Relaxed point defects in ScY2Pd3 (Cmcm)

Each is one defect in a periodic cell, named by the atoms that it adds and removes. Nearby atoms may have rearranged, and its site needn't be the most stable one. Unless it was free, the lattice is the bulk crystal's, which may come from another functional.

One interstitial H atom (HPd18Sc6Y12), relaxed in r2SCAN with the lattice free:
37
Lattice="10.7239 0.004 4.5771 -16.0883 -5.1445 0.0013 32.1719 0.0146 -0.0006" pbc="T T T"
Sc -5.354 -3.727 1.114
Y 1.835 -3.732 1.123
Sc 5.375 -3.723 1.14
Y 8.907 -3.734 1.137
Y 12.53 -3.728 1.126
Sc 16.082 -3.717 1.147
Y 19.626 -3.698 1.089
Pd 1.585 -0.882 1.13
Pd 5.352 -0.927 1.131
Pd 9.134 -0.873 1.133
Pd 12.333 -0.871 1.131
Pd 16.105 -0.927 1.137
Pd 23.027 -0.869 1.14
Pd 26.828 -0.929 1.132
Pd 30.569 -0.814 1.082
Y -8.896 -3.729 1.154
Y -1.805 -3.705 1.175
Pd 19.86 -0.821 1.183
Pd -3.854 -4.339 3.419
Pd 6.992 -4.269 3.432
Pd 14.487 -4.262 3.423
Pd 17.686 -4.267 3.419
Pd 0.043 -4.244 3.426
Pd 3.779 -4.244 3.447
Pd 10.724 -4.208 3.432
Pd 21.414 -4.19 3.41
Pd 25.208 -4.238 3.397
H 30.654 -2.906 3.422
Y 7.177 -1.412 3.418
Sc 10.716 -1.431 3.418
Y 14.268 -1.44 3.417
Y 17.906 -1.408 3.425
Sc 21.451 -1.4 3.43
Y 25.009 -1.394 3.431
Y 28.668 -1.44 3.422
Sc 32.135 -1.394 3.42
Y 35.706 -1.389 3.417
